Relaxed point defects in HfAl4C4 (P-3m1)

Each is one defect in a periodic cell, named by the atoms that it adds and removes. Nearby atoms may have rearranged, and its site needn't be the most stable one. Unless it was free, the lattice is the bulk crystal's, which may come from another functional.

One interstitial Be atom (Al56BeC56Hf14), relaxed in r2SCAN with the lattice free:
127
Lattice="6.6489 5.7581 0 -4.9867 -14.3954 0 -13.2979 -11.5163 -21.9814" pbc="T T T"
Hf -13.297 -21.116 -20.646
Hf -14.96 -18.238 -20.646
Hf -11.634 -18.238 -20.649
Hf -13.297 -15.359 -20.644
Hf -9.972 -15.359 -20.646
Hf -11.635 -12.479 -20.649
Hf -9.973 -9.601 -20.649
C -14.96 -22.077 -19.274
C -13.297 -19.198 -19.274
C -11.635 -16.318 -19.274
C -9.972 -13.439 -19.274
C -11.635 -10.561 -19.273
C -8.31 -10.561 -19.274
C -6.649 -7.681 -19.274
Al -13.296 -17.279 -18.369
Al -9.973 -17.279 -18.368
Al -11.635 -14.398 -18.369
Al -8.31 -14.399 -18.369
Al -9.973 -11.519 -18.368
Al -8.311 -8.642 -18.369
Al -6.647 -5.762 -18.368
C -9.973 -17.278 -16.433
C -11.636 -14.398 -16.433
C -8.31 -14.399 -16.435
C -9.972 -11.52 -16.433
C -6.646 -11.52 -16.433
C -8.311 -8.643 -16.433
C -6.648 -5.763 -16.433
Al -13.296 -19.198 -16.131
Al -11.635 -16.316 -16.13
Al -8.31 -16.319 -16.131
Al -9.973 -13.439 -16.131
Al -8.308 -10.562 -16.13
Al -6.65 -7.683 -16.13
Al -4.986 -4.802 -16.128
Al -9.973 -17.276 -14.295
Al -8.31 -14.399 -14.303
Al -9.97 -11.521 -14.295
Al -6.645 -11.521 -14.295
Al -8.312 -8.643 -14.295
Al -4.987 -8.638 -14.295
Al -6.65 -5.764 -14.295
C -8.31 -16.317 -13.929
C -9.972 -13.441 -13.929
C -6.65 -13.44 -13.929
C -8.307 -10.562 -13.926
C -4.986 -10.557 -13.926
C -6.651 -7.683 -13.926
C -4.986 -4.802 -13.934
Al -8.324 -16.301 -12.03
Al -6.656 -13.46 -12.03
Al -8.298 -10.573 -12.026
Al -4.981 -10.544 -12.026
Al -6.665 -7.686 -12.026
Al -3.302 -7.678 -12.03
Al -4.986 -4.802 -12.039
C -9.974 -17.266 -11.009
C -8.31 -14.399 -10.993
C -6.639 -11.52 -10.987
C -4.991 -8.633 -10.987
C -6.658 -5.769 -11.009
C -3.312 -5.767 -11.009
C -1.666 -2.891 -10.987
Al -5.004 -12.471 -10.081
Al -4.985 -6.741 -10.081
Al -3.307 -3.832 -10.081
Al -6.662 -15.372 -10.005
Al -8.292 -12.485 -10.005
Al -6.648 -9.601 -9.994
Al -3.328 -9.582 -10.005
Be -4.986 -4.802 -8.323
C -6.715 -15.441 -8.076
C -4.844 -12.565 -8.119
C -6.648 -9.601 -8.064
C -3.361 -9.502 -8.076
C -1.557 -6.739 -8.076
C -4.984 -6.556 -8.119
C -3.468 -3.924 -8.119
Al -6.55 -11.543 -7.692
Al -1.661 -8.641 -7.678
Al -5.015 -8.545 -7.692
Al -1.73 -2.956 -7.692
Al -5.132 -14.49 -7.598
Al -3.329 -11.348 -7.598
Al -3.172 -5.844 -7.598
Al 0.001 -3.843 -5.876
Al -6.695 -15.412 -5.776
Al -3.346 -9.533 -5.776
Al -1.592 -6.736 -5.776
Al -4.959 -12.496 -5.708
Al -3.351 -3.858 -5.708
Al 1.663 -0.932 -5.708
C -5.014 -8.602 -5.561
C 0.049 -5.757 -5.561
C -1.681 -2.927 -5.561
C -5.02 -14.42 -5.542
C -3.324 -11.481 -5.542
C -1.661 -8.641 -5.532
C -3.289 -5.782 -5.542
Al -5.009 -14.412 -3.574
Al -3.323 -11.494 -3.574
Al -1.661 -8.641 -3.579
Al -3.301 -5.776 -3.574
Al 0.014 -5.746 -3.592
Al -1.654 -2.902 -3.592
Al 1.642 -2.88 -3.592
C -4.983 -12.48 -2.753
C 1.661 -0.961 -2.753
C 3.324 1.913 -2.753
C -3.331 -9.591 -2.735
C -0.003 -9.612 -2.735
C -1.649 -6.72 -2.735
C 0.001 -3.843 -2.729
Hf -1.658 -10.56 -1.313
Hf -0.001 -7.679 -1.313
Hf -1.658 -4.804 -1.311
Hf 1.662 -4.799 -1.311
Hf -0.002 -1.926 -1.311
Hf 3.324 -1.927 -1.313
Hf 1.663 0.956 -1.32
C -3.324 -11.522 -0.011
C -1.661 -8.641 -0.01
C 0.001 -5.763 -0.008
C 1.663 -2.882 -0.008
C 0.002 -0.003 -0.011
C 3.324 -0.003 -0.011
C 4.987 2.875 -0.008
